Relaxed structures: Si3GeC2O4

Sheets with different numbers of (010) layers were taken from layered Si3GeC2O4, stacked as in the bulk. Indices refer to the conventional cell of the ordered crystal (C2). On the tetragonal axes of the simpler crystal in which Si and Ge aren't told apart, (010) is of the type {001}. Each sheet stands free in vacuum, and its atoms and in-plane lattice relaxed.

Si3GeC2O4 (C2), relaxed in r2SCAN+D3(BJ) (VASP):
{"group": "C2", "cell": {"a": 4.216, "b": 12.129, "c": 4.216, "beta": 90.23}, "sites": [["C", "4c", 0.2427, 0.7464, 0.2419], ["Ge", "2b", 0, 0.3394, 0.5], ["O", "4c", 0.2345, 0.9127, 0.7653], ["O", "4c", 0.2482, 0.0937, 0.2536], ["Si", "2a", 0, 0.1571, 0], ["Si", "2a", 0, 0.8399, 0], ["Si", "2b", 0, 0.6582, 0.5]]}

A sheet of Si3GeC2O4 (C2), 1 layer, relaxed in r2SCAN+D3(BJ) (VASP):
10
Lattice="4.2034 -0.0059 0 -0.0212 4.2033 0 0 0 16.9156" pbc="T T F"
O 2.026 2.163 6.518
O 0.044 4.139 6.518
Ge 3.147 1.046 7.401
Si 1.035 3.151 7.396
C 0.021 2.134 8.542
C 2.048 4.168 8.542
Si 1.046 1.049 9.615
Si 3.137 3.148 9.615
O 4.192 0.006 10.414
O 2.103 2.087 10.414

A sheet of Si3GeC2O4 (C2), 1 layer, relaxed in PBE+D3(BJ) (VASP):
10
Lattice="4.2218 -0.0047 0 -0.02 4.2218 0 0 0 16.9156" pbc="T T F"
O 2.034 2.175 6.492
O 0.047 4.155 6.492
Ge 3.161 1.052 7.395
Si 1.04 3.165 7.392
C 0.023 2.144 8.544
C 2.058 4.186 8.544
Si 1.05 1.054 9.621
Si 3.151 3.163 9.621
O 4.21 0.007 10.436
O 2.113 2.097 10.436

A sheet of Si3GeC2O4 (C2), 2 layers, relaxed in r2SCAN+D3(BJ) (VASP):
20
Lattice="4.2077 -0.006 0 -0.0213 4.2076 0 0 0 23.1074" pbc="T T F"
O 2.027 2.164 6.55
O 0.045 4.144 6.55
Ge 3.15 1.047 7.432
Si 1.036 3.154 7.427
C 0.02 2.137 8.572
C 2.052 4.171 8.572
Si 1.047 1.05 9.637
Si 3.14 3.151 9.649
O 4.2 0.009 10.438
O 2.101 2.086 10.438
O 4.133 2.163 12.686
O 2.147 4.139 12.686
Ge 1.047 1.05 13.563
Si 3.14 3.151 13.562
C 2.125 2.132 14.704
C 4.155 4.17 14.704
Si 3.15 1.047 15.776
Si 1.036 3.154 15.776
O 2.093 0.008 16.574
O 0.001 2.093 16.574

A sheet of Si3GeC2O4 (C2), 2 layers, relaxed in PBE+D3(BJ) (VASP):
20
Lattice="4.2253 -0.0047 0 -0.0201 4.2252 0 0 0 23.1074" pbc="T T F"
O 2.035 2.176 6.461
O 0.048 4.16 6.461
Ge 3.164 1.053 7.363
Si 1.041 3.168 7.36
C 0.022 2.147 8.511
C 2.061 4.188 8.511
Si 1.051 1.055 9.581
Si 3.154 3.165 9.591
O 4.217 0.01 10.395
O 2.111 2.096 10.395
O 4.149 2.175 12.725
O 2.159 4.156 12.725
Ge 1.051 1.055 13.62
Si 3.154 3.165 13.621
C 2.135 2.143 14.769
C 4.173 4.188 14.769
Si 3.164 1.053 15.845
Si 1.041 3.168 15.845
O 2.101 0.009 16.659
O 0.001 2.101 16.659
